Relaxed crystal structures

LaMg4Cu (P-62m), relaxed in r2SCAN:
{"group": "P-62m", "cell": {"a": 10.362, "c": 4.505}, "sites": [["La", "3f", 0.4069, 0, 0], ["Mg", "3f", 0.7481, 0, 0], ["Mg", "3g", 0.1644, 0, 0.5], ["Mg", "6k", 0.1847, 0.7041, 0.5], ["Cu", "1a", 0, 0, 0], ["Cu", "2c", "1/3", "2/3", 0]]}

Mg2Cu (Fddd), relaxed in r2SCAN:
{"group": "Fddd", "origin": 2, "cell": {"a": 5.199, "b": 8.986, "c": 18.229}, "sites": [["Cu", "16g", 0.125, 0.125, 0.4984], ["Mg", "16g", 0.125, 0.125, 0.0413], ["Mg", "16f", 0.125, 0.4597, 0.125]]}

YbMg4Cu (P-62m), relaxed in r2SCAN:
{"group": "P-62m", "cell": {"a": 10.32, "c": 4.314}, "sites": [["Yb", "3f", 0.4105, 0, 0], ["Mg", "3f", 0.7471, 0, 0], ["Mg", "3g", 0.1664, 0, 0.5], ["Mg", "6k", 0.187, 0.7062, 0.5], ["Cu", "1a", 0, 0, 0], ["Cu", "2c", "1/3", "2/3", 0]]}

YbMg2 (P63/mmc), relaxed in r2SCAN:
{"group": "P6_3/mmc", "cell": {"a": 6.123, "c": 9.913}, "sites": [["Yb", "4f", "1/3", "2/3", 0.0617], ["Mg", "2a", 0, 0, 0], ["Mg", "6h", 0.8308, 0.6616, 0.25]]}

Ca3Mg3CuTl2 (P-62m), relaxed in r2SCAN:
{"group": "P-62m", "cell": {"a": 7.989, "c": 4.193}, "sites": [["Mg", "3f", 0.231, 0, 0], ["Ca", "3g", 0.5978, 0, 0.5], ["Tl", "2c", "1/3", "2/3", 0], ["Cu", "1b", 0, 0, 0.5]]}

Na3Mg3CuPb2 (P-62m), relaxed in r2SCAN:
{"group": "P-62m", "cell": {"a": 8.33, "c": 3.623}, "sites": [["Mg", "3f", 0.2446, 0, 0], ["Na", "3g", 0.6147, 0, 0.5], ["Pb", "2c", "1/3", "2/3", 0], ["Cu", "1b", 0, 0, 0.5]]}

Mg6CuPb2 (P-62m), relaxed in r2SCAN:
{"group": "P-62m", "cell": {"a": 7.936, "c": 3.633}, "sites": [["Mg", "3f", 0.242, 0, 0], ["Mg", "3g", 0.6403, 0, 0.5], ["Pb", "2c", "1/3", "2/3", 0], ["Cu", "1b", 0, 0, 0.5]]}

Mg4CuTl5 (P4/m), relaxed in r2SCAN:
{"group": "P4/m", "cell": {"a": 8.443, "c": 3.328}, "sites": [["Cu", "1a", 0, 0, 0], ["Mg", "4k", 0.2411, 0.1093, 0.5], ["Tl", "4j", 0.1679, 0.417, 0], ["Tl", "1d", 0.5, 0.5, 0.5]]}

Mg3CuHg5 (I4mm), relaxed in r2SCAN:
{"group": "I4mm", "cell": {"a": 3.336, "c": 32.142}, "sites": [["Hg", "2a", 0, 0, 0], ["Hg", "2a", 0, 0, 0.1131], ["Hg", "2a", 0, 0, 0.2073], ["Hg", "2a", 0, 0, 0.3198], ["Hg", "2a", 0, 0, 0.4336], ["Mg", "2a", 0, 0, 0.5571], ["Cu", "2a", 0, 0, 0.6609], ["Mg", "2a", 0, 0, 0.7624], ["Mg", "2a", 0, 0, 0.8766]]}

Mg4CuTl5 (P4/m), relaxed in PBEsol:
{"group": "P4/m", "cell": {"a": 8.342, "c": 3.332}, "sites": [["Cu", "1a", 0, 0, 0], ["Mg", "4k", 0.2439, 0.1077, 0.5], ["Tl", "4j", 0.171, 0.4172, 0], ["Tl", "1d", 0.5, 0.5, 0.5]]}

Sr3Mg3CuHg2 (P-62m), relaxed in r2SCAN:
{"group": "P-62m", "cell": {"a": 8.198, "c": 4.359}, "sites": [["Mg", "3f", 0.2232, 0, 0], ["Sr", "3g", 0.5917, 0, 0.5], ["Hg", "2c", "1/3", "2/3", 0], ["Cu", "1b", 0, 0, 0.5]]}

Sr3Mg3CuCd2 (P-62m), relaxed in r2SCAN:
{"group": "P-62m", "cell": {"a": 8.229, "c": 4.469}, "sites": [["Mg", "3f", 0.2221, 0, 0], ["Sr", "3g", 0.5984, 0, 0.5], ["Cd", "2c", "1/3", "2/3", 0], ["Cu", "1b", 0, 0, 0.5]]}

SrMgCd (P-62m), relaxed in r2SCAN:
{"group": "P-62m", "cell": {"a": 8.167, "c": 4.744}, "sites": [["Mg", "3f", 0.2324, 0, 0], ["Sr", "3g", 0.5847, 0, 0.5], ["Cd", "2c", "1/3", "2/3", 0], ["Cd", "1b", 0, 0, 0.5]]}

Ba3Mg3CuHg2 (P-62m), relaxed in PBEsol:
{"group": "P-62m", "cell": {"a": 8.338, "c": 4.489}, "sites": [["Mg", "3f", 0.2167, 0, 0], ["Ba", "3g", 0.5903, 0, 0.5], ["Hg", "2c", "1/3", "2/3", 0], ["Cu", "1b", 0, 0, 0.5]]}

Sr3Mg3CuTl2 (P-62m), relaxed in r2SCAN:
{"group": "P-62m", "cell": {"a": 8.271, "c": 4.446}, "sites": [["Mg", "3f", 0.2224, 0, 0], ["Sr", "3g", 0.596, 0, 0.5], ["Tl", "2c", "1/3", "2/3", 0], ["Cu", "1b", 0, 0, 0.5]]}
